Relaxed structures from a DFT study of B on C's site in SiC (F-43m)

They can include metastable forms and reference structures, such as a clean host or a free molecule. Learned potentials proposed many of the starting structures, and made any amorphous part.

A periodic cell (BC127Si128, net moment 1 μB), relaxed in HSE06:
256
Lattice="-8.6976 8.6976 8.6976 8.6976 -8.6976 8.6976 8.6976 8.6976 -8.6976" pbc="T T T"
C 7.61 7.611 -7.611
Si 8.696 6.525 -6.522
Si 6.522 8.699 -6.522
C 7.61 5.437 -5.436
C 5.436 7.612 -5.436
Si 4.35 4.35 -4.348
Si 8.698 4.35 -4.349
Si 6.523 6.525 -4.349
Si 4.348 8.7 -4.349
C 3.262 3.262 -3.261
C 7.61 3.263 -3.262
C 11.963 3.266 -3.261
C 5.436 5.437 -3.262
C 9.785 5.437 -3.262
C 3.262 7.611 -3.261
C 7.61 7.612 -3.262
C 5.434 9.787 -3.26
Si 4.351 2.176 -2.176
Si 8.7 2.177 -2.176
Si 13.047 2.176 -2.174
Si 2.175 4.35 -2.174
Si 6.522 4.35 -2.176
Si 10.873 4.35 -2.174
Si 4.349 6.525 -2.175
Si 8.697 6.524 -2.175
Si 6.523 8.7 -2.173
Si 4.347 10.872 -2.172
C 7.612 1.091 -1.086
C 11.96 1.088 -1.088
C 1.087 3.262 -1.087
C 5.435 3.262 -1.088
C 9.784 3.263 -1.088
C 3.263 5.436 -1.089
C 7.606 5.437 -1.091
C 1.087 7.61 -1.088
C 5.436 7.611 -1.087
C 3.26 9.783 -1.086
C 7.613 9.781 -1.083
C 5.438 11.93 -1.055
C 3.258 14.123 -1.084
Si -0.002 0.001 0.001
Si 4.347 0.007 0.006
Si 8.698 0 0
Si 2.173 2.176 0.001
Si 6.523 2.176 -0.001
Si 10.87 2.173 -0.003
Si -0.001 4.35 0.001
Si 4.349 4.35 -0.001
Si 8.692 4.349 -0.006
Si 2.177 6.524 -0.002
Si 6.522 6.524 -0.001
Si 10.87 6.523 -0.001
Si 0.001 8.7 -0.003
Si 4.349 8.697 0.002
Si 2.174 10.872 0
Si 6.525 10.857 0.017
Si 4.355 13.036 0.007
Si 2.167 15.223 0.007
C 7.612 -1.086 1.091
C 11.96 -1.088 1.087
C 1.087 1.088 1.087
C 5.437 1.088 1.088
C 9.783 1.087 1.086
C 14.133 1.083 1.083
C -1.089 3.263 1.089
C 3.261 3.262 1.087
C 7.607 3.262 1.086
C 11.954 3.26 1.083
C 1.092 5.437 1.083
C 5.435 5.436 1.087
C 9.773 5.436 1.076
C 3.262 7.61 1.087
C 7.609 7.609 1.088
C 1.088 9.786 1.086
C 5.436 9.774 1.099
C 3.26 11.958 1.091
C 1.086 14.133 1.088
Si 4.351 -2.176 2.176
Si 8.7 -2.175 2.177
Si 13.047 -2.173 2.175
Si 2.173 0.001 2.176
Si 6.523 -0.001 2.176
Si 10.87 -0.002 2.173
Si -0.003 2.177 2.177
Si 4.347 2.176 2.176
Si 8.693 2.172 2.172
Si 13.039 2.167 2.167
Si 2.173 4.35 2.175
Si 6.522 4.349 2.174
Si 10.855 4.347 2.159
Si -2.179 4.354 2.18
Si 0.008 6.53 2.167
Si 4.348 6.523 2.175
Si 8.695 6.522 2.172
Si 2.177 8.7 2.173
Si 6.523 8.692 2.18
Si 0.002 10.876 2.172
Si 4.35 10.87 2.177
Si -2.175 13.048 2.174
Si 2.175 13.046 2.176
C 14.13 3.248 3.248
C -1.072 5.44 3.247
C 11.926 5.435 3.232
C 3.262 -3.261 3.262
C 7.61 -3.262 3.263
C 11.963 -3.261 3.266
C 1.087 -1.087 3.261
C 5.435 -1.088 3.262
C 9.784 -1.088 3.263
C -1.089 1.089 3.263
C 3.261 1.087 3.261
C 7.607 1.086 3.262
C 11.954 1.083 3.259
C 1.086 3.263 3.263
C 5.435 3.262 3.262
C 9.778 3.258 3.257
C 3.26 5.436 3.262
C 7.609 5.436 3.261
C 1.092 7.615 3.259
C 5.435 7.607 3.265
C 9.781 7.612 3.26
C -1.083 9.792 3.257
C 3.263 9.786 3.263
C -3.261 11.961 3.261
C 1.088 11.962 3.262
Si 4.35 -4.348 4.35
Si 8.698 -4.348 4.35
Si 2.175 -2.174 4.35
Si 6.522 -2.176 4.35
Si -0.001 0.002 4.35
Si 4.349 0 4.349
Si 8.692 -0.005 4.349
Si 2.173 2.175 4.35
Si 6.522 2.174 4.349
Si 10.855 2.159 4.347
Si 4.347 4.349 4.349
Si 8.695 4.346 4.346
Si 12.981 4.323 4.323
Si 2.173 6.524 4.349
Si 6.522 6.522 4.35
Si 10.864 6.517 4.338
Si -2.148 6.588 4.323
Si 0.016 8.715 4.347
Si 8.696 8.697 4.348
Si -2.172 10.874 4.346
Si 2.18 10.878 4.349
Si 10.873 -2.174 4.35
Si -2.179 2.18 4.353
Si -0.005 4.353 4.353
Si 4.348 8.697 4.35
C 7.61 -5.436 5.437
C 5.436 -3.262 5.437
C 9.785 -3.261 5.437
C 3.263 -1.088 5.436
C 7.606 -1.09 5.437
C 1.092 1.083 5.437
C 5.435 1.087 5.436
C 9.773 1.077 5.436
C -1.072 3.247 5.44
C 11.926 3.232 5.434
C 3.26 3.262 5.436
C 7.609 3.262 5.435
B -3.219 5.394 5.394
C 1.086 5.438 5.437
C 5.435 5.436 5.436
C 9.783 5.435 5.435
C -1.057 7.643 5.434
C 3.261 7.611 5.436
C 7.61 7.61 5.437
C -3.26 9.787 5.435
C 1.098 9.797 5.436
C 5.436 9.785 5.437
Si 8.696 -6.522 6.525
Si 6.523 -4.348 6.525
Si 4.349 -2.175 6.525
Si 8.696 -2.175 6.524
Si 2.177 -0.002 6.524
Si 6.522 0 6.524
Si 10.87 -0.001 6.523
Si 0.008 2.167 6.53
Si 4.348 2.176 6.523
Si 8.695 2.172 6.522
Si 2.173 4.349 6.524
Si 10.864 4.339 6.517
Si 6.522 4.35 6.521
Si 0 6.525 6.525
Si 4.347 6.523 6.523
Si 8.696 6.522 6.521
Si -2.164 8.705 6.517
Si 2.175 8.7 6.523
Si 6.522 8.697 6.523
Si -2.148 4.323 6.587
Si -4.393 6.566 6.566
C 7.61 -7.61 7.611
C 5.436 -5.435 7.612
C 3.262 -3.261 7.611
C 7.61 -3.262 7.612
C 1.087 -1.088 7.61
C 5.436 -1.087 7.611
C 3.262 1.087 7.61
C 7.609 1.088 7.609
C 1.092 3.26 7.615
C 5.435 3.266 7.607
C 9.781 3.26 7.612
C -1.057 5.434 7.643
C 3.261 5.437 7.61
C 7.61 5.437 7.61
C -7.609 7.609 7.609
C -3.251 7.613 7.613
C 1.089 7.612 7.612
C 5.436 7.609 7.609
C -5.435 9.784 7.609
Si 6.522 -6.522 8.699
Si 4.348 -4.348 8.699
Si 6.523 -2.173 8.699
Si 0.001 -0.003 8.7
Si 4.349 0.002 8.697
Si 2.177 2.173 8.7
Si 6.523 2.18 8.692
Si 0.016 4.347 8.715
Si 8.696 4.349 8.697
Si 4.348 4.35 8.697
Si -2.164 6.517 8.705
Si 2.175 6.523 8.699
Si 6.522 6.524 8.697
Si 4.348 8.696 8.696
C 5.434 -3.26 9.786
C 3.26 -1.085 9.783
C 7.613 -1.082 9.781
C 1.088 1.087 9.786
C 5.436 1.099 9.774
C -1.083 3.258 9.791
C 3.263 3.263 9.786
C 7.61 3.265 9.784
C -3.26 5.435 9.786
C 1.098 5.436 9.796
C 5.436 5.437 9.785
C -5.435 7.609 9.783
Si 4.347 -2.172 10.872
Si 2.174 0 10.871
Si 6.525 0.017 10.856
Si 0.002 2.172 10.876
Si 4.35 2.177 10.87
Si -2.172 4.346 10.874
Si 2.18 4.349 10.878
C 5.438 -1.055 11.93
C -1.088 1.086 11.962
C 3.26 1.091 11.958
C -3.261 3.262 11.96
C 1.088 3.262 11.962
Si 4.355 0.007 13.036
Si -2.175 2.174 13.048
Si 2.175 2.176 13.046
C 3.258 -1.083 14.122
C 1.086 1.089 14.133
Si 2.167 0.007 15.223

A periodic cell (BC127Si128, charge -1), relaxed in HSE06:
256
Lattice="-8.6976 8.6976 8.6976 8.6976 -8.6976 8.6976 8.6976 8.6976 -8.6976" pbc="T T T"
Si 8.683 6.537 -6.51
C 7.586 5.439 -5.413
C 5.431 7.613 -5.433
Si 4.349 4.349 -4.348
Si 6.516 6.522 -4.342
Si 4.347 8.698 -4.348
C 7.609 3.261 -3.259
C 11.962 3.258 -3.258
C 5.427 5.437 -3.253
C 9.784 5.436 -3.263
C 3.26 7.61 -3.261
C 7.607 7.613 -3.258
C 5.435 9.785 -3.261
Si 4.349 2.175 -2.175
Si 8.697 2.174 -2.176
Si 13.046 2.174 -2.173
Si 2.173 4.348 -2.174
Si 6.522 4.349 -2.176
Si 10.871 4.349 -2.179
Si 4.345 6.523 -2.171
Si 8.697 6.523 -2.179
Si 2.174 8.699 -2.175
Si 6.522 8.698 -2.173
Si 4.347 10.873 -2.173
Si 2.174 13.046 -2.167
C 3.264 1.091 -1.09
C 7.611 1.088 -1.087
C 11.958 1.087 -1.086
C 1.087 3.261 -1.087
C 5.436 3.263 -1.087
C 9.784 3.262 -1.088
C 3.258 5.436 -1.084
C 7.61 5.436 -1.088
C 1.086 7.611 -1.087
C 5.435 7.61 -1.086
C 3.262 9.782 -1.088
Si 4.355 0.007 0.002
Si 8.696 -0.001 0
Si 13.047 0.001 0
Si 2.174 2.17 0
Si 6.526 2.178 0
Si 10.871 2.175 -0.001
Si 15.22 2.173 0
Si 0.001 4.347 0.001
Si 4.347 4.348 0
Si 8.698 4.35 -0.001
Si 2.173 6.524 0.001
Si 6.523 6.523 -0.001
Si 10.87 6.522 -0.001
Si 0 8.702 0
Si 4.349 8.699 0
Si 2.174 10.879 0
Si 6.521 10.871 0
Si 4.341 13.046 0
Si -0.001 17.388 0
C 3.284 -1.064 1.084
C 7.609 -1.088 1.087
C 11.959 -1.088 1.087
C 16.284 -1.064 1.09
C 1.087 1.086 1.087
C 5.444 1.096 1.086
C 9.784 1.087 1.087
C 14.124 1.096 1.088
C -1.087 3.261 1.088
C 3.261 3.261 1.087
C 7.613 3.265 1.087
C 11.956 3.265 1.087
C 1.087 5.436 1.087
C 5.435 5.436 1.087
C 9.784 5.436 1.087
C -1.087 7.611 1.087
C 3.26 7.611 1.088
C 7.613 7.607 1.087
C 1.087 9.786 1.087
C 5.444 9.776 1.088
C 3.284 11.936 1.09
B 1.086 14.133 1.087
Si 4.341 -2.174 2.175
Si 13.05 -2.175 2.174
Si 2.174 -0.007 2.175
Si 6.522 0 2.174
Si 10.872 -0.001 2.174
Si 15.213 0.007 2.173
Si -0.001 2.17 2.174
Si 4.349 2.173 2.174
Si 8.698 2.175 2.175
Si 13.042 2.178 2.174
Si -2.174 4.348 2.174
Si 2.173 4.347 2.173
Si 6.523 4.349 2.175
Si 10.87 4.35 2.176
Si 0.001 6.524 2.173
Si 4.347 6.524 2.174
Si 8.698 6.522 2.176
Si -2.175 8.699 2.174
Si 2.174 8.702 2.174
Si 6.526 8.694 2.174
Si -0.001 10.879 2.175
Si 4.355 10.865 2.173
Si -2.168 13.046 2.175
Si 2.187 13.033 2.188
C 3.284 -3.265 3.285
C 7.609 -3.262 3.261
C 11.959 -3.261 3.261
C 1.083 -1.064 3.285
C 5.438 -1.086 3.263
C 9.784 -1.09 3.259
C -1.091 1.091 3.265
C 3.262 1.089 3.263
C 7.61 1.087 3.26
C 11.957 1.088 3.261
C 1.086 3.261 3.261
C 5.435 3.262 3.26
C 9.784 3.262 3.262
C -1.085 5.436 3.259
C 3.258 5.436 3.259
C 7.61 5.436 3.262
C -3.262 7.61 3.26
C 1.087 7.611 3.261
C 5.436 7.609 3.261
C -1.089 9.782 3.263
C 3.264 9.781 3.265
C 1.09 11.936 3.285
Si 8.696 -4.348 4.348
Si 2.174 -2.174 4.342
Si 6.522 -2.175 4.349
Si 10.872 -2.175 4.348
Si 4.347 -0.001 4.348
Si 8.697 -0.003 4.345
Si -2.176 2.175 4.349
Si 2.174 2.173 4.349
Si 6.522 2.174 4.348
Si 10.871 2.174 4.35
Si -4.349 4.349 4.35
Si 0 4.348 4.348
Si 4.345 4.349 4.345
Si -2.172 6.523 4.345
Si 2.173 6.524 4.348
Si 6.522 6.523 4.35
Si -4.349 8.698 4.348
Si 0 8.699 4.349
Si 4.349 8.697 4.349
Si -2.174 10.873 4.348
Si -0.001 13.046 4.342
Si 4.355 -4.348 4.356
Si 0.001 0.007 4.356
Si 8.697 4.349 4.353
Si 2.172 10.865 4.356
C 7.611 -5.436 5.437
C 11.958 -5.435 5.435
C 5.444 -3.263 5.445
C 9.784 -3.262 5.436
C 3.262 -1.086 5.438
C 7.61 -1.089 5.435
C 1.085 1.096 5.445
C 5.435 1.086 5.435
C 9.783 1.079 5.427
C -1.087 3.263 5.437
C 3.259 3.262 5.435
C 7.607 3.258 5.432
C 11.96 3.261 5.434
C -3.254 5.437 5.427
C 1.087 5.436 5.436
C 5.427 5.435 5.427
C 9.784 5.436 5.437
C -5.434 7.613 5.432
C -1.086 7.61 5.435
C 3.26 7.609 5.437
C 7.609 7.611 5.434
C -3.261 9.785 5.435
C 1.088 9.776 5.444
C 5.436 9.784 5.437
Si 8.697 -6.524 6.523
Si 6.526 -4.349 6.527
Si 4.349 -2.175 6.522
Si 8.698 -2.174 6.524
Si 2.174 0 6.522
Si 6.522 -0.001 6.523
Si 0 2.178 6.527
Si 4.347 2.174 6.523
Si 8.698 2.167 6.516
Si -2.176 4.349 6.523
Si 2.175 4.349 6.524
Si 6.515 4.35 6.516
Si -4.342 6.522 6.516
Si -0.001 6.523 6.524
Si 4.349 6.523 6.523
Si 8.697 6.523 6.53
Si -2.174 8.698 6.523
Si 2.173 8.694 6.527
Si 6.523 8.697 6.524
C 7.609 -7.608 7.61
C 5.436 -5.436 7.612
C 3.26 -3.262 7.61
C 7.613 -3.262 7.614
C 1.086 -1.088 7.61
C 5.435 -1.089 7.611
C -1.087 1.088 7.612
C 3.26 1.086 7.611
C 7.607 1.083 7.607
C 9.781 3.238 7.587
C -3.26 3.261 7.61
C 1.086 3.265 7.614
C 5.431 3.259 7.607
C -5.413 5.439 7.587
C -1.088 5.436 7.611
C 3.261 5.436 7.611
C 7.586 5.433 7.587
C -3.258 7.613 7.607
C 1.087 7.607 7.613
C 5.433 7.611 7.61
Si 4.347 -4.348 8.697
Si 6.523 -2.174 8.698
Si 0 -0.001 8.697
Si 4.345 -0.003 8.698
Si 2.175 2.175 8.698
Si 6.516 2.167 8.699
Si -0.002 4.35 8.699
Si 4.352 4.349 8.698
Si 8.683 4.335 8.684
Si -6.51 6.537 8.684
Si -2.179 6.523 8.698
Si 2.175 6.522 8.699
Si 6.53 6.523 8.697
C 5.435 -3.262 9.785
C 3.258 -1.09 9.785
C 1.087 1.087 9.785
C 5.427 1.079 9.784
C 7.586 3.238 9.782
C -1.088 3.262 9.785
C 3.262 3.262 9.785
C -3.264 5.436 9.785
C 1.087 5.436 9.785
C 5.436 5.436 9.785
Si 4.347 -2.175 10.873
Si 2.173 -0.001 10.873
Si -0.001 2.175 10.872
Si 4.349 2.174 10.872
Si -2.179 4.349 10.872
Si 2.175 4.35 10.871
Si -0.002 6.522 10.871
C 5.435 -5.435 11.959
C 3.261 -3.261 11.96
C 1.087 -1.088 11.96
C -1.086 1.087 11.959
C 3.26 1.088 11.958
C -3.258 3.258 11.962
C 1.087 3.265 11.956
C 5.433 3.261 11.96
Si 0 0 13.048
Si -2.174 2.174 13.047
Si 2.174 2.178 13.043
Si 2.174 -2.175 13.051
C 1.088 1.096 14.125
Si 2.172 0.007 15.214
C 1.09 -1.064 16.285

A periodic cell (BC127Si128, charge +1, net moment 2 μB), relaxed in DD-r2SCAN (15.3% exact exchange):
256
Lattice="-8.6887 8.6887 8.6887 8.6887 -8.6887 8.6887 8.6887 8.6887 -8.6887" pbc="T T T"
C 7.6 7.602 -7.6
Si 8.667 6.52 -6.495
C 7.593 5.429 -5.422
C 11.944 5.429 -5.427
C 5.428 7.602 -5.429
C 9.772 7.602 -5.428
Si 8.686 4.345 -4.339
Si 13.032 4.343 -4.338
Si 6.51 6.517 -4.338
Si 10.858 6.517 -4.338
Si 4.342 8.686 -4.343
Si 8.684 8.691 -4.339
C 3.257 3.259 -3.259
C 7.603 3.261 -3.257
C 11.946 3.258 -3.257
C 5.427 5.43 -3.256
C 9.774 5.431 -3.257
C 3.257 7.602 -3.258
C 7.6 7.602 -3.257
C 5.429 9.773 -3.258
C 3.265 11.941 -3.261
Si 4.347 2.176 -2.176
Si 8.694 2.179 -2.172
Si 13.032 2.172 -2.17
Si 2.172 4.344 -2.172
Si 6.516 4.345 -2.171
Si 10.861 4.346 -2.17
Si 4.342 6.515 -2.171
Si 8.687 6.516 -2.17
Si 6.515 8.686 -2.171
Si 4.342 10.848 -2.171
C 3.259 1.087 -1.087
C 7.613 1.098 -1.086
C 11.946 1.086 -1.085
C 1.086 3.257 -1.086
C 5.43 3.259 -1.085
C 9.777 3.262 -1.085
C 3.258 5.43 -1.086
C 7.602 5.431 -1.085
C 1.085 7.601 -1.086
C 5.429 7.602 -1.085
C 3.256 9.772 -1.084
C 5.433 11.941 -1.093
Si 8.69 0.003 -0.002
Si 13.03 0 0.001
Si 17.364 0.012 0.01
Si 2.173 2.175 -0.001
Si 6.518 2.175 -0.002
Si 10.861 2.173 0
Si 0 4.345 -0.001
Si 4.344 4.344 0
Si 8.689 4.345 0
Si 2.173 6.515 -0.001
Si 6.516 6.515 0.001
Si 4.344 8.683 0.002
Si 2.166 10.842 0.006
Si 6.527 10.848 0.011
Si 4.382 12.956 0.077
Si 2.095 15.246 0.077
C 3.265 -1.082 1.092
C 7.602 -1.085 1.086
C 11.946 -1.086 1.087
C 1.085 1.086 1.086
C 5.43 1.087 1.086
C 9.775 1.087 1.087
C 14.117 1.086 1.087
C -1.087 3.258 1.085
C 3.257 3.257 1.086
C 7.602 3.259 1.087
C 11.946 3.259 1.088
C 1.089 5.429 1.083
C 5.429 5.43 1.087
C 9.774 5.431 1.088
C -1.086 7.601 1.084
C 3.258 7.601 1.087
C 7.602 7.602 1.087
C 1.082 9.769 1.09
C 5.429 9.772 1.089
C 3.247 11.923 1.111
C 1.062 14.109 1.109
Si 4.342 -2.173 2.185
Si 8.689 -2.172 2.171
Si 13.03 -2.172 2.173
Si 2.161 0.012 2.185
Si 6.515 0 2.171
Si 10.858 -0.002 2.17
Si 15.199 0.003 2.176
Si -0.004 2.176 2.175
Si 4.344 2.174 2.171
Si 8.685 2.17 2.169
Si 13.032 2.174 2.171
Si -2.171 4.346 2.17
Si 2.172 4.345 2.171
Si 6.513 4.342 2.17
Si 10.861 4.346 2.17
Si 0.005 6.517 2.166
Si 4.343 6.515 2.173
Si 8.689 6.517 2.171
Si 2.171 8.683 2.175
Si 6.518 8.683 2.176
Si 4.347 10.84 2.194
Si -0.003 10.859 2.174
Si 2.166 13.028 2.191
C -1.076 5.431 3.247
C 7.602 -3.257 3.26
C 11.945 -3.258 3.258
C 5.429 -1.086 3.26
C 9.773 -1.087 3.258
C -1.088 1.086 3.259
C 3.259 1.087 3.26
C 7.601 1.086 3.258
C 11.947 1.085 3.258
C -3.259 3.259 3.258
C 1.086 3.258 3.258
C 5.429 3.258 3.259
C 9.774 3.258 3.259
C 3.257 5.43 3.259
C 7.601 5.432 3.258
C 1.087 7.601 3.257
C 5.429 7.601 3.26
C -1.086 9.776 3.257
C 3.255 9.766 3.267
C 1.082 11.944 3.264
C 5.429 11.945 3.261
Si 8.69 -4.346 4.347
Si 13.031 -4.344 4.344
Si 6.515 -2.173 4.347
Si 10.859 -2.174 4.344
Si 4.342 -0.001 4.347
Si 8.684 -0.005 4.342
Si -2.174 2.174 4.345
Si 2.169 2.175 4.347
Si 6.51 2.169 4.342
Si 10.85 2.159 4.333
Si 0.001 4.346 4.342
Si 4.342 4.344 4.344
Si 8.675 4.334 4.334
Si -4.338 4.355 4.339
Si -2.152 6.526 4.323
Si 2.172 6.516 4.345
Si 6.513 6.516 4.346
Si 0.005 8.692 4.341
Si -2.17 10.867 4.341
Si 2.171 10.859 4.35
Si 6.518 10.857 4.35
Si 4.344 8.683 4.351
C 7.602 -5.431 5.432
C 5.429 -3.259 5.432
C 9.773 -3.258 5.431
C 3.257 -1.086 5.432
C 7.6 -1.087 5.431
C 1.085 1.086 5.432
C 5.428 1.085 5.431
C 9.771 1.084 5.431
C -1.087 3.259 5.43
C 3.257 3.258 5.431
C 7.599 3.256 5.431
C -3.226 5.437 5.397
C 1.085 5.43 5.43
C 5.429 5.43 5.431
C 9.769 5.438 5.428
C -1.079 7.609 5.425
C 3.257 7.6 5.433
C 7.6 7.603 5.431
C -3.253 9.783 5.425
C 1.087 9.776 5.432
C 5.429 9.774 5.432
Si 8.689 -6.515 6.517
Si 6.516 -4.344 6.518
Si 4.342 -2.173 6.518
Si 8.687 -2.174 6.517
Si 2.171 0 6.518
Si 6.509 -0.006 6.516
Si 10.858 -0.006 6.516
Si 0 2.174 6.517
Si 4.341 2.172 6.517
Si 8.667 2.151 6.513
Si 2.17 4.345 6.517
Si 6.51 4.343 6.517
Si 10.784 4.267 6.478
Si -2.167 4.355 6.51
Si 0.002 6.52 6.513
Si 4.342 6.516 6.518
Si 8.675 6.515 6.518
Si -4.282 6.582 6.453
Si -6.507 8.696 6.509
Si -2.151 8.711 6.508
Si 2.172 8.689 6.518
Si 6.513 8.688 6.518
C 7.6 -7.602 7.601
C 5.429 -5.431 7.603
C 3.258 -3.258 7.604
C 7.602 -3.259 7.603
C 1.085 -1.086 7.603
C 5.427 -1.088 7.603
C -1.087 1.085 7.601
C 3.256 1.086 7.603
C 7.593 1.078 7.605
C 9.75 3.234 7.613
C 1.084 3.259 7.603
C 5.428 3.258 7.602
C -1.087 5.432 7.601
C 3.256 5.431 7.602
C 7.599 5.429 7.604
B -5.391 5.469 7.563
C -3.225 7.637 7.596
C 1.085 7.603 7.603
C 5.429 7.603 7.604
C 9.768 7.606 7.595
Si 6.513 -6.514 8.691
Si 4.344 -4.343 8.69
Si 2.172 -2.172 8.69
Si 6.516 -2.173 8.689
Si 0.001 -0.002 8.691
Si 4.342 0 8.689
Si 8.686 -0.005 8.689
Si 2.171 2.174 8.688
Si 6.51 2.17 8.689
Si 0.001 4.346 8.687
Si 4.341 4.346 8.687
Si 8.669 4.339 8.694
Si -2.167 6.524 8.679
Si 2.17 6.517 8.688
Si 6.51 6.517 8.69
Si -4.338 8.696 8.679
C 5.43 -3.258 9.775
C 3.257 -1.085 9.775
C 1.084 1.087 9.774
C 5.428 1.088 9.773
C -1.087 3.258 9.775
C 3.256 3.262 9.771
C 7.596 3.255 9.778
C -3.256 5.438 9.78
C 1.084 5.431 9.774
C 5.428 5.431 9.775
Si 4.347 -2.168 10.858
Si 2.173 0.003 10.859
Si 6.519 0.004 10.855
Si 0.003 2.17 10.864
Si 4.343 2.179 10.854
Si -2.162 4.334 10.874
Si 2.171 4.345 10.86
Si 6.51 4.345 10.863
C 3.259 -3.256 11.947
C 1.085 -1.085 11.947
C 5.435 -1.08 11.939
C -1.087 1.086 11.948
C 3.257 1.098 11.935
C 1.084 3.259 11.947
C 5.428 3.261 11.946
Si 2.181 -2.165 13.027
Si 0.001 0 13.034
Si 4.352 0.023 13.011
Si 2.173 2.175 13.031
C 3.264 -1.051 14.085
C 1.085 1.087 14.119
